Relaxed structures from a DFT study of one Kr atom in organosilicate glass (SiCOH) with one methyl group to three Si (modelled as Si30C10O55H30)

They can include metastable forms, forms that only their symmetry keeps from distorting, and reference structures, such as a clean host or a free molecule. Many lattices were held, and may come from another functional. Learned potentials proposed many of the starting structures, and made any amorphous part.

A cell of the film with one added Kr (10 C, 30 H, 1 Kr, 55 O and 30 Si atoms), relaxed in r2SCAN+rVV10:
126
Lattice="11.9381 -0.1924 -0.2767 -0.1928 12.2302 -0.2485 -0.2786 -0.251 11.684" pbc="T T T"
H 8.666 8.371 -0.351
O 3.446 4.112 -0.104
O 0.798 4.325 -0.084
Si 3.413 7.546 -0.104
O 2.862 9.064 -0.092
O 2.227 6.466 0.015
O 1.281 11.098 0.048
Si 4.301 2.739 0.092
C 8.782 9.351 0.126
Si 7.154 10.18 0.325
Kr 9.684 0.75 0.49
H 0.539 1.717 0.504
Si 2.183 4.918 0.538
O 10.382 4.758 0.619
O 7.834 4.25 0.771
O 6.089 9.144 0.966
H 9.219 9.187 1.118
O 4.349 7.241 1.172
O 7.241 11.455 1.32
C 0.962 1.424 1.466
Si 0.977 11.847 1.45
H 1.949 1.884 1.563
H 11.758 7.75 1.631
O 4.24 2.414 1.7
Si 9.167 4.512 1.67
O 11.605 10.91 1.803
Si 5.496 8.037 1.96
H 0.329 1.84 2.257
C 2.17 4.865 2.379
O 6.629 6.996 2.395
H 1.448 8.478 2.362
H 9.743 2.221 2.53
O 8.932 5.857 2.581
O 2.165 11.642 2.578
O 6.471 1.418 2.677
C 0.416 8.376 2.719
H 2.059 3.848 2.762
H 3.097 5.286 2.781
H 1.335 5.466 2.758
Si 6.762 -0.151 2.872
C 9.568 3.22 2.916
Si 5.197 2.367 2.986
Si 11.673 9.802 2.997
O 5.171 11.325 2.966
O 4.854 8.709 3.284
H 10.473 3.537 3.448
O 5.758 3.836 3.38
Si 7.775 6.586 3.441
O 10.149 9.656 3.51
H 0.431 7.671 3.559
H 8.767 3.15 3.659
O 7.575 11.85 3.873
Si 4.812 10.139 4.02
O 8.368 7.877 4.193
Si 2.096 11.356 4.185
O 4.371 1.839 4.265
O 0.68 10.626 4.469
O 7.114 5.672 4.608
O 3.334 10.391 4.601
Si 6.181 4.385 4.845
Si 9.408 8.968 4.757
H 10.428 5.361 4.923
O 5.963 10.178 5.174
O 2.41 0.495 5.312
Si 7.337 11.061 5.262
O 7.073 3.229 5.601
O 8.593 10.109 5.557
Si 3.706 1.401 5.664
O 4.841 4.719 5.713
O 10.503 8.323 5.733
C 10.316 5.502 6.004
H 9.245 5.526 6.234
O 4.752 0.488 6.5
O 3.326 2.714 6.537
H 10.744 4.629 6.507
Si 11.112 7.064 6.542
O 0.802 7.211 6.549
O 7.365 -0.085 6.692
Si 3.77 4.243 6.855
O 2.43 5.153 6.893
Si 7.369 3.154 7.2
H 7.357 9.047 7.384
Si 6.051 0.483 7.462
Si 1.93 6.569 7.522
O 8.88 2.858 7.671
O 7.027 4.636 7.745
O 3.245 7.506 7.682
O 6.379 2.024 7.847
H 10.288 0.66 8.055
O 10.878 7.345 8.134
H 8.416 10.197 8.214
O 4.488 4.402 8.313
C 7.569 9.521 8.345
O 5.713 6.761 8.424
H 2.077 9.607 8.357
O 5.602 11.744 8.472
Si 5.87 5.178 8.727
Si 4.428 7.691 8.778
O 4.822 9.242 8.813
H 1.063 10.978 8.808
O 1.219 6.444 8.989
H 7.883 8.717 9.02
C 9.927 0.772 9.083
Si 6.055 10.283 9.055
C 1.906 10.356 9.135
H 9.139 0.029 9.233
Si 9.273 2.491 9.233
H 2.791 10.991 9.184
H 3.506 1.346 9.707
Si -0.093 7.173 9.666
H 10.748 0.543 9.764
O 10.386 3.52 9.801
O 7.939 2.718 10.16
O 6.337 4.867 10.242
O 3.954 7.11 10.206
O 11.087 5.974 10.387
O 0.25 8.531 10.478
O 6.24 10.51 10.642
C 3.357 1.114 10.768
Si 1.436 9.628 10.757
H 2.294 0.924 10.927
H 3.914 0.196 10.986
Si 10.998 4.466 10.959
Si 6.876 3.558 11.06
H 9.223 9.682 11.227
O 5.584 2.659 11.377

A cell of the film with one added Kr (10 C, 30 H, 1 Kr, 55 O and 30 Si atoms), relaxed in r2SCAN+rVV10:
126
Lattice="11.9381 -0.1924 -0.2767 -0.1928 12.2302 -0.2485 -0.2786 -0.251 11.684" pbc="T T T"
Si 3.558 7.641 -0.158
C 9.13 9.709 -0.188
O 3.002 9.159 -0.031
O 1.277 11.11 0.035
O 5.811 3.086 0.077
O 3.353 4.105 0.118
O 0.771 4.541 0.17
O 2.409 6.578 0.222
Si 7.426 10.194 0.279
H -0.035 1.521 0.43
Si 4.251 2.782 0.383
O 10.328 5.083 0.741
H 9.779 9.768 0.688
Si 2.199 5.052 0.759
O 4.825 7.389 0.795
O 7.733 4.693 0.871
O 7.405 11.622 1.08
H 1.489 2.008 1.174
C 0.595 1.397 1.314
O 6.806 9.083 1.294
Si 0.858 11.882 1.393
H 11.693 7.675 1.628
H 9.458 2.18 1.696
Si 9.115 4.627 1.722
O 11.558 10.851 1.769
Si 5.78 8.011 1.917
O 4.143 2.451 1.99
H 0.058 1.801 2.178
H 1.401 8.411 2.282
C 9.447 2.974 2.451
O 2.063 11.844 2.514
O 6.485 1.418 2.599
C 2.213 4.994 2.599
O 6.603 6.81 2.585
Si 6.856 -0.143 2.679
C 0.384 8.318 2.681
O 5.276 11.265 2.662
O 8.968 5.72 2.927
H 10.421 2.979 2.953
H 2.065 3.97 2.956
H 3.17 5.353 2.995
H 1.418 5.621 3.014
Si 11.662 9.746 2.964
O 4.852 8.696 3.057
Si 5.247 2.301 3.151
H 8.688 2.711 3.194
H 0.427 7.633 3.537
O 10.148 9.595 3.51
O 5.869 3.732 3.589
Si 7.757 6.505 3.66
O 7.612 11.83 3.724
Si 4.847 10.143 3.76
Si 2.089 11.391 4.078
O 8.307 7.872 4.295
O 3.378 10.445 4.331
O 0.72 10.581 4.385
O 4.596 1.638 4.477
Si 9.381 8.97 4.774
O 7.105 5.644 4.866
O 5.956 10.185 4.953
Si 6.253 4.294 5.058
Si 7.31 11.079 5.126
H 10.194 5.208 5.209
O 2.417 0.445 5.317
Kr 10.822 0.95 5.493
O 8.569 10.157 5.513
Si 3.719 1.279 5.789
O 7.193 3.186 5.828
O 10.463 8.326 5.764
O 4.869 4.587 5.861
C 10.134 5.506 6.261
H 9.078 5.609 6.529
O 0.698 7.081 6.489
O 7.256 -0.09 6.563
O 3.27 2.62 6.578
Si 11.04 7.067 6.592
O 4.621 0.358 6.771
Si 3.718 4.136 6.923
H 10.55 4.69 6.865
O 2.395 5.069 6.882
H 7.426 8.997 7.323
Si 7.392 3.048 7.439
Si 1.868 6.499 7.448
Si 6.044 0.371 7.541
O 3.156 7.491 7.494
O 6.37 1.898 7.98
O 8.869 2.725 8.02
O 6.982 4.507 8
O 10.937 7.477 8.17
O 5.582 6.659 8.316
C 7.632 9.35 8.336
H 8.493 10.022 8.288
O 4.38 4.287 8.408
H 2.197 9.675 8.383
Si 4.335 7.664 8.594
O 4.836 9.184 8.594
O 5.801 11.618 8.566
Si 5.729 5.122 8.805
O 1.208 6.398 8.943
H 7.92 8.471 8.922
H 1.204 11.052 8.86
Si 6.111 10.09 9.056
C 2.034 10.408 9.177
H 2.928 11.03 9.246
H 10.44 0.425 9.548
H 8.688 0.146 9.56
Si 9.14 2.526 9.64
Si -0.032 7.203 9.662
C 9.493 0.756 9.986
H 3.682 1.37 9.968
O 3.745 7.177 10.006
O 10.344 3.501 10.119
O 7.78 2.96 10.419
O 6.054 4.995 10.379
O 11.093 6.025 10.36
O 0.422 8.506 10.499
O 6.161 10.102 10.678
H 9.283 10.107 10.728
Si 1.549 9.659 10.785
C 3.467 1.119 11.014
H 9.514 0.562 11.063
H 2.408 0.865 11.086
Si 10.975 4.607 11.12
H 8.875 8.429 11.12
H 4.055 0.231 11.271
Si 6.709 3.809 11.282

A cell of the film (10 C, 30 H, 55 O and 30 Si atoms), relaxed in r2SCAN+rVV10:
125
Lattice="11.9381 -0.1924 -0.2767 -0.1928 12.2302 -0.2485 -0.2786 -0.251 11.684" pbc="T T T"
Si 3.568 7.652 -0.202
C 9.133 9.709 -0.221
O 3.019 9.173 -0.089
O 5.818 3.082 0.005
O 1.299 11.123 -0.01
O 3.371 4.132 0.071
O 0.783 4.551 0.129
O 2.412 6.596 0.179
Si 7.434 10.21 0.242
H 0.078 1.541 0.296
Si 4.257 2.798 0.327
Si 2.21 5.069 0.715
O 10.33 5.072 0.689
H 9.77 9.727 0.666
O 7.734 4.682 0.834
O 4.827 7.401 0.761
O 7.422 11.636 1.049
C 0.597 1.407 1.248
H 1.49 2.036 1.232
O 6.806 9.1 1.253
Si 0.867 11.896 1.342
H 11.72 7.678 1.602
H 9.47 2.185 1.68
Si 9.121 4.629 1.68
O 11.571 10.856 1.715
O 4.154 2.469 1.935
Si 5.784 8.027 1.88
H -0.049 1.781 2.048
H 1.424 8.428 2.252
C 9.452 2.984 2.429
O 6.611 6.828 2.545
O 2.065 11.873 2.47
Si 6.865 -0.124 2.64
O 6.492 1.437 2.552
C 2.228 5.012 2.554
O 5.286 11.282 2.619
C 0.408 8.331 2.651
H 10.419 2.994 2.944
H 2.083 3.99 2.918
H 3.187 5.373 2.945
O 8.978 5.737 2.872
Si 11.675 9.76 2.919
H 1.435 5.641 2.97
O 4.856 8.714 3.019
Si 5.253 2.319 3.1
H 8.683 2.728 3.164
O 5.87 3.752 3.542
H 0.456 7.656 3.513
O 10.16 9.603 3.461
Si 7.77 6.519 3.613
Si 4.851 10.163 3.718
O 7.614 11.858 3.692
Si 2.094 11.418 4.034
O 8.325 7.881 4.255
O 3.382 10.469 4.284
O 0.723 10.611 4.34
O 4.601 1.654 4.425
Si 9.393 8.986 4.73
O 7.121 5.654 4.818
O 5.96 10.202 4.912
Si 6.258 4.312 5.01
Si 7.315 11.094 5.088
H 10.202 5.238 5.165
O 2.423 0.469 5.276
O 8.578 10.173 5.463
Si 3.73 1.299 5.743
O 10.477 8.352 5.726
O 7.19 3.197 5.78
O 4.878 4.617 5.814
C 10.144 5.533 6.218
O 7.264 -0.084 6.533
O 3.293 2.643 6.534
H 9.088 5.639 6.487
O 0.711 7.104 6.453
Si 11.052 7.091 6.553
O 4.632 0.377 6.724
H 10.558 4.716 6.819
O 2.403 5.086 6.842
Si 3.732 4.161 6.879
H 7.42 9.028 7.279
Si 7.399 3.063 7.391
Si 1.879 6.517 7.411
Si 6.05 0.388 7.503
O 3.172 7.503 7.457
O 6.38 1.914 7.939
O 8.88 2.741 7.964
O 6.995 4.524 7.953
O 10.947 7.494 8.133
O 5.604 6.681 8.278
C 7.63 9.374 8.294
H 2.197 9.679 8.331
H 8.494 10.042 8.251
O 4.393 4.313 8.363
O 5.795 11.638 8.53
Si 4.35 7.676 8.559
O 4.838 9.201 8.569
Si 5.746 5.141 8.762
H 1.188 11.045 8.803
O 1.219 6.416 8.905
H 7.915 8.488 8.872
Si 6.112 10.112 9.021
C 2.027 10.414 9.121
H 2.914 11.048 9.183
H 10.456 0.444 9.446
H 8.708 0.159 9.488
Si 9.158 2.538 9.581
Si -0.024 7.216 9.625
C 9.517 0.766 9.908
H 3.673 1.382 9.916
O 3.764 7.173 9.967
O 10.366 3.509 10.061
O 6.074 5.005 10.335
O 11.101 6.034 10.32
O 7.803 2.971 10.37
O 0.427 8.518 10.466
O 6.17 10.128 10.643
Si 1.558 9.67 10.736
H 9.31 10.122 10.723
H 9.563 0.558 10.982
H 2.378 0.919 11.029
C 3.444 1.143 10.962
Si 10.986 4.612 11.073
H 8.865 8.441 11.057
H 4.006 0.24 11.227
Si 6.722 3.81 11.232

A cell of the film with one added Kr (10 C, 30 H, 1 Kr, 55 O and 30 Si atoms), relaxed in r2SCAN+rVV10:
126
Lattice="12.0068 0.1741 -0.2064 0.1736 11.9403 -0.0098 -0.2065 -0.0116 12.2432" pbc="T T T"
O 8.915 1.98 -0.021
C 11.213 0.306 0.079
H 2.83 0.495 0.05
H 2.76 9.425 0.073
O 6.745 3.477 0.25
O 8.782 8.68 0.153
O 8.706 11.308 0.23
H 11.862 1.154 0.316
Si 8.342 3.426 0.427
O 6.488 9.987 0.359
Si 3.097 4.946 0.501
H 11.8 11.349 0.542
Si 9.495 0.611 0.635
Si 8.04 9.958 0.811
Si 5.039 9.531 0.922
O 3.537 6.258 1.324
O 2.461 3.884 1.548
O 5.301 8.128 1.705
O 8.713 3.719 1.96
O 4.569 10.613 2.054
O 9.415 0.754 2.26
H 1.641 0.927 2.298
O 4.375 2.26 2.306
Si 4.527 6.909 2.409
O 8.217 9.855 2.421
O 6.816 1.23 2.735
Si 2.946 2.937 2.767
O 5.632 5.833 2.901
H 11.601 8.998 2.978
C 1.676 1.656 3.115
H 0.677 2.085 3.228
Si 8.305 1.022 3.397
Si 5.386 1.61 3.392
H 11.303 4.138 3.374
Si 8.881 3.848 3.565
H 10.483 5.673 3.646
H 0.533 10.283 3.556
O 3.667 7.435 3.672
C 11.782 9.766 3.737
Si 4.797 10.715 3.654
C 10.499 4.618 3.942
H 10.857 10.331 3.879
H 1.92 1.118 4.037
Si 7.82 10.178 3.954
O 4.647 0.329 4.051
O 3.285 3.814 4.121
O 6.211 10.058 4.104
O 8.724 2.347 4.208
O 7.657 4.701 4.164
Si 6.399 5.665 4.321
O 8.37 11.658 4.345
O 3.596 9.974 4.433
O 5.574 2.639 4.627
O 6.952 7.084 4.814
H 11.079 2.113 4.909
Si 3.375 8.431 4.909
H 10.751 4.575 5.003
O 8.489 9.156 5.008
H 11.801 0.503 5.063
Si 4.495 3.707 5.213
O 5.313 5.092 5.391
O 1.857 8.26 5.386
Si 0.351 8.847 5.52
C 11.222 1.271 5.585
O 11.445 7.745 5.745
H 10.239 0.851 5.817
Si 7.832 7.935 5.856
O 4.375 8.109 6.121
O 9.024 7.083 6.527
O 3.933 3.256 6.651
O 0.324 9.985 6.694
Si 10.592 7.048 6.917
O 1.554 2.208 6.958
O 6.843 8.456 7.012
O 3.672 0.633 7.075
O 11.025 5.494 7.124
Si 0.087 1.591 7.316
Si 3.095 2.119 7.426
Si 5.268 8.638 7.368
Kr 7.288 1.136 7.543
O 5.056 10.245 7.57
O 11.296 2.937 7.925
O 2.515 10.512 8.074
Si 0.902 10.621 8.063
Si 3.941 11.288 8.058
O 0.287 0.24 8.241
O 10.835 7.874 8.29
Si 11.167 4.475 8.388
H 4.831 6.596 8.589
H 8.26 9.333 8.678
C 4.768 7.66 8.837
O 3.219 2.33 9.028
H 5.299 4.338 9.027
H 3.725 7.879 9.089
O 9.853 4.668 9.332
O 0.343 9.755 9.312
H 6.924 3.782 9.441
O 0.465 4.753 9.466
Si 11.646 8.542 9.528
O 4.284 11.851 9.545
H 5.387 7.841 9.719
C 8.029 9.523 9.727
C 6.053 4.329 9.821
H 6.949 9.428 9.859
H 6.368 5.358 10.018
H 8.286 10.564 9.952
Si 3.67 1.33 10.255
O 0.746 7.293 10.25
O 8.831 6.844 10.504
Si 9.635 5.46 10.741
Si 0.541 5.754 10.749
O 10.584 8.834 10.704
Si 9 8.435 10.838
H 1.465 0.505 10.947
O 4.944 1.987 11.004
H 3.629 10.154 11.113
H 11.206 12.081 11.228
Si 5.404 3.516 11.336
O 11.124 5.799 11.324
C 2.282 1.056 11.423
H 3.63 8.399 11.359
O 1.75 5.351 11.697
H 1.883 2.01 11.784
O 8.821 4.546 11.757
O 4.125 4.321 11.933
C 3.552 9.365 11.866

A cell of the film with one added Kr (10 C, 30 H, 1 Kr, 55 O and 30 Si atoms), relaxed in r2SCAN+rVV10:
126
Lattice="12.0068 0.1741 -0.2064 0.1736 11.9403 -0.0098 -0.2065 -0.0116 12.2432" pbc="T T T"
H 2.888 0.582 0.052
O 8.811 1.856 0.082
C 11.326 0.534 0.19
O 6.776 3.54 0.235
H 11.833 1.49 0.343
O 8.772 8.557 0.285
Si 3.146 4.99 0.426
O 9.005 11.152 0.357
Si 8.354 3.359 0.467
O 6.639 10.134 0.555
H 12.063 11.694 0.7
Si 9.585 0.593 0.752
Si 5.158 9.562 0.879
Si 8.185 9.903 0.965
Kr 1.142 8.599 1.204
O 3.591 6.29 1.258
O 2.5 3.924 1.463
O 5.401 8.118 1.595
O 8.708 3.682 1.997
O 4.469 10.535 1.998
H 1.691 0.936 2.209
O 4.413 2.3 2.215
Si 4.581 6.949 2.336
O 9.464 0.743 2.375
O 8.352 9.788 2.574
O 6.849 1.239 2.693
Si 2.976 2.964 2.677
O 5.64 5.85 2.873
C 1.706 1.68 3.013
H 0.702 2.107 3.095
H 11.12 9.199 3.154
Si 5.402 1.625 3.307
Si 8.296 1.035 3.448
H 11.299 4.103 3.399
Si 8.874 3.85 3.598
O 3.711 7.534 3.566
H 0.221 10.391 3.589
Si 4.748 10.723 3.583
H 10.501 5.654 3.653
O 4.625 0.349 3.925
C 11.514 9.905 3.888
H 1.931 1.161 3.95
C 10.503 4.602 3.962
O 6.169 10.067 4.013
Si 7.783 10.191 4.035
O 3.299 3.817 4.052
O 7.665 4.742 4.169
H 10.686 10.526 4.241
O 8.686 2.364 4.267
Si 6.388 5.683 4.301
O 3.557 10.034 4.423
O 8.288 11.691 4.411
O 5.587 2.639 4.554
O 6.913 7.115 4.794
Si 3.308 8.473 4.815
H 11.126 2.112 4.865
H 11.864 0.514 5.038
H 10.757 4.569 5.023
Si 4.499 3.69 5.153
O 1.754 8.281 5.165
O 8.348 9.229 5.199
O 5.298 5.084 5.357
C 11.261 1.272 5.546
Si 0.286 8.879 5.519
H 10.278 0.841 5.755
O 11.403 7.771 5.778
Si 7.731 7.915 5.925
O 4.228 8.107 6.079
O 8.96 7.07 6.537
O 3.948 3.184 6.576
O 0.412 9.955 6.74
Si 10.53 7.066 6.929
O 1.577 2.169 6.956
O 3.667 0.556 7.082
O 10.989 5.519 7.124
O 6.687 8.278 7.093
Si 0.094 1.59 7.295
Si 3.124 2.067 7.395
Si 5.104 8.52 7.382
O 4.97 10.128 7.647
O 11.313 2.959 7.878
Si 0.869 10.632 8.131
Si 3.93 11.251 8.123
O 0.235 0.249 8.24
O 10.73 7.897 8.304
O 2.476 10.545 8.267
Si 11.176 4.486 8.368
H 4.454 6.439 8.407
C 4.502 7.473 8.765
H 8.102 9.217 8.828
O 3.285 2.327 8.987
H 5.397 4.336 8.971
H 3.49 7.769 9.059
O 9.881 4.642 9.342
H 7.007 3.76 9.413
O 0.484 4.775 9.423
O 0.216 9.79 9.351
Si 11.546 8.556 9.543
O 4.378 11.874 9.555
H 5.139 7.492 9.652
C 6.143 4.333 9.772
H 6.475 5.362 9.943
C 7.831 9.319 9.88
H 6.783 9.023 9.982
Si 3.74 1.355 10.237
O 0.684 7.322 10.213
H 7.9 10.378 10.151
O 8.818 6.728 10.628
Si 0.56 5.774 10.709
O 10.489 8.798 10.735
H 4.51 9.57 10.722
Si 9.687 5.374 10.784
H 1.537 0.522 10.936
O 5.005 2.028 10.981
Si 8.935 8.324 10.951
Si 5.462 3.56 11.294
O 11.177 5.758 11.331
H 11.145 0.293 11.361
C 2.341 1.101 11.399
O 1.812 5.42 11.618
H 3.413 8.458 11.564
C 3.904 9.434 11.62
H 3.126 10.201 11.605
H 1.922 2.062 11.718
O 8.964 4.378 11.788
O 4.172 4.372 11.85

A cell of the film with one added Kr (10 C, 30 H, 1 Kr, 55 O and 30 Si atoms), relaxed in r2SCAN+rVV10:
126
Lattice="12.0068 0.1741 -0.2064 0.1736 11.9403 -0.0098 -0.2065 -0.0116 12.2432" pbc="T T T"
O 8.922 1.919 0.004
H 2.816 9.379 0.035
C 11.272 0.325 0.142
H 2.887 0.499 0.063
O 6.795 3.477 0.242
O 8.798 8.62 0.206
O 8.801 11.241 0.257
H 11.886 1.204 0.358
Si 8.386 3.383 0.438
Si 3.152 4.97 0.444
O 6.54 9.995 0.363
H 11.894 11.396 0.624
Si 9.539 0.576 0.677
Si 8.082 9.922 0.845
Si 5.08 9.551 0.905
O 3.593 6.305 1.229
O 2.511 3.94 1.518
O 5.331 8.165 1.723
O 8.757 3.683 1.969
O 4.592 10.653 2.008
Kr 0.416 6.876 2.119
H 1.652 0.977 2.233
O 9.421 0.727 2.298
O 4.394 2.29 2.291
Si 4.529 6.934 2.373
O 8.224 9.836 2.458
O 6.82 1.238 2.739
Si 2.964 2.975 2.736
O 5.607 5.841 2.884
C 1.676 1.704 3.05
H 0.678 2.143 3.143
H 11.117 9.225 3.135
Si 8.299 1.017 3.417
Si 5.386 1.624 3.384
H 11.289 4.215 3.409
H 0.334 10.322 3.518
Si 8.876 3.834 3.577
O 3.62 7.443 3.609
Si 4.782 10.735 3.614
H 10.417 5.7 3.782
C 11.57 9.924 3.841
O 4.626 0.346 4.024
H 1.896 1.164 3.977
C 10.467 4.628 4.003
Si 7.794 10.18 3.979
O 3.284 3.826 4.111
O 7.621 4.676 4.123
O 6.182 10.068 4.093
O 8.724 2.338 4.23
H 10.797 10.628 4.162
Si 6.384 5.662 4.295
O 3.559 9.992 4.353
O 8.337 11.661 4.372
O 5.567 2.641 4.628
O 6.963 7.073 4.779
Si 3.304 8.456 4.828
H 11.14 2.108 4.871
H 11.893 0.516 5.04
H 10.716 4.524 5.061
O 8.44 9.171 5.059
Si 4.49 3.714 5.207
O 1.765 8.314 5.248
O 5.304 5.102 5.379
C 11.28 1.266 5.548
Si 0.277 8.902 5.512
H 10.301 0.824 5.749
O 11.396 7.783 5.746
Si 7.787 7.922 5.867
O 4.271 8.13 6.067
O 3.935 3.259 6.647
O 8.986 7.093 6.558
O 0.336 9.986 6.732
Si 10.561 7.073 6.923
O 1.572 2.2 6.975
O 6.75 8.388 7.001
O 3.689 0.627 7.083
O 11.009 5.521 7.109
Si 0.097 1.594 7.302
Si 5.173 8.599 7.333
Si 3.115 2.115 7.433
O 5.012 10.207 7.569
O 11.293 2.954 7.872
O 2.497 10.547 8.135
Si 0.885 10.639 8.101
Si 3.94 11.286 8.074
O 0.256 0.255 8.253
O 10.814 7.891 8.299
Si 11.176 4.485 8.354
H 4.676 6.535 8.491
H 8.213 9.207 8.723
C 4.646 7.593 8.772
O 3.252 2.329 9.034
H 5.358 4.321 9.009
H 3.612 7.833 9.046
O 9.875 4.652 9.319
O 0.313 9.774 9.345
H 6.979 3.744 9.413
O 0.49 4.761 9.406
Si 11.633 8.545 9.54
O 4.328 11.853 9.548
H 5.282 7.728 9.65
C 6.12 4.307 9.796
C 7.983 9.414 9.769
H 6.91 9.264 9.915
H 6.45 5.335 9.979
H 8.189 10.471 9.965
O 0.752 7.297 10.226
Si 3.714 1.331 10.26
O 8.856 6.786 10.556
Si 9.684 5.413 10.746
Si 0.582 5.746 10.7
O 10.579 8.804 10.732
Si 9.003 8.378 10.886
H 1.515 0.501 10.966
O 4.994 1.985 10.997
H 3.67 10.157 11.093
Si 5.463 3.513 11.319
O 11.181 5.755 11.298
H 3.724 8.4 11.318
H 11.271 12.077 11.294
C 2.333 1.056 11.436
O 1.817 5.343 11.614
H 1.931 2.01 11.795
O 8.911 4.47 11.766
C 3.611 9.356 11.835
O 4.187 4.328 11.902

A cell of the film with one added Kr (10 C, 30 H, 1 Kr, 55 O and 30 Si atoms), relaxed in r2SCAN+rVV10:
126
Lattice="12.0068 0.1741 -0.2064 0.1736 11.9403 -0.0098 -0.2065 -0.0116 12.2432" pbc="T T T"
C 11.191 0.328 0.025
H 2.707 0.515 0.015
O 8.886 1.994 -0.022
O 8.764 8.685 0.137
H 2.746 9.388 0.098
O 8.688 11.32 0.215
H 11.84 1.174 0.27
O 6.707 3.474 0.266
O 6.474 9.989 0.344
Si 8.305 3.435 0.433
Si 3.073 4.96 0.527
H 11.787 11.364 0.465
Si 9.483 0.622 0.612
Si 8.028 9.965 0.793
Si 5.032 9.523 0.916
O 3.506 6.258 1.377
O 2.455 3.869 1.552
O 5.305 8.113 1.686
O 8.691 3.733 1.961
O 4.569 10.601 2.054
O 9.44 0.756 2.241
H 1.651 0.905 2.281
O 4.39 2.252 2.269
Si 4.535 6.911 2.424
O 8.213 9.862 2.4
O 6.845 1.221 2.688
Si 2.96 2.913 2.756
O 5.64 5.827 2.905
H 11.506 9.004 3.004
C 1.699 1.624 3.106
H 0.701 2.054 3.236
Si 5.418 1.613 3.344
Si 8.325 1.022 3.374
H 11.314 4.113 3.359
H 0.475 10.273 3.548
Si 8.887 3.852 3.563
H 10.512 5.66 3.627
Si 4.813 10.727 3.648
O 3.716 7.464 3.702
C 11.726 9.769 3.756
C 10.517 4.606 3.927
Si 7.83 10.181 3.936
H 10.817 10.352 3.928
O 4.679 0.345 4.026
H 1.953 1.076 4.019
O 3.307 3.781 4.114
O 6.223 10.061 4.097
O 8.732 2.346 4.193
O 7.683 4.72 4.182
Si 6.407 5.663 4.327
O 8.383 11.661 4.326
O 3.615 10.011 4.449
O 5.631 2.654 4.564
O 6.936 7.091 4.822
H 11.092 2.108 4.909
Si 3.391 8.47 4.922
H 10.773 4.565 4.989
O 8.505 9.15 4.977
H 11.824 0.502 5.059
Si 4.532 3.677 5.189
O 1.856 8.307 5.341
O 5.323 5.074 5.393
Si 0.34 8.849 5.519
C 11.239 1.265 5.583
H 10.258 0.839 5.812
O 11.473 7.721 5.758
Si 7.84 7.944 5.84
O 4.364 8.158 6.16
O 9.029 7.084 6.507
O 4.002 3.162 6.615
O 0.317 9.976 6.704
O 1.564 2.22 6.946
Si 10.592 7.041 6.922
O 6.864 8.494 6.992
O 3.64 0.588 7.091
O 11.004 5.485 7.159
Kr 2.321 5.788 7.241
Si 0.104 1.589 7.313
Si 3.105 2.092 7.412
Si 5.297 8.655 7.391
O 5.079 10.253 7.638
O 11.297 2.924 7.927
O 2.517 10.458 8.094
Si 0.906 10.606 8.071
Si 3.926 11.265 8.097
O 0.324 0.236 8.235
O 10.817 7.884 8.286
Si 11.141 4.453 8.415
H 4.986 6.596 8.635
H 8.257 9.338 8.662
C 4.873 7.658 8.87
O 3.223 2.339 9.009
H 5.254 4.327 9.042
H 3.828 7.826 9.149
O 9.818 4.642 9.349
O 0.332 9.751 9.322
H 6.86 3.696 9.429
O 0.419 4.708 9.53
Si 11.634 8.535 9.529
O 4.235 11.857 9.579
H 5.507 7.883 9.732
C 8.048 9.551 9.711
C 6.024 4.289 9.82
H 6.966 9.509 9.858
H 8.356 10.581 9.921
H 6.392 5.304 10.001
O 0.722 7.271 10.245
Si 3.617 1.347 10.262
O 8.803 6.851 10.48
Si 9.595 5.463 10.742
O 10.577 8.823 10.709
Si 0.501 5.746 10.782
Si 8.988 8.439 10.825
H 1.379 0.565 10.883
O 4.87 1.997 11.05
H 3.581 10.167 11.14
H 10.998 0.183 11.181
O 11.075 5.809 11.344
H 3.621 8.408 11.343
C 2.193 1.094 11.388
Si 5.363 3.521 11.355
H 1.802 2.051 11.75
O 1.707 5.37 11.745
O 8.763 4.565 11.76
O 4.105 4.37 11.936
C 3.53 9.359 11.874
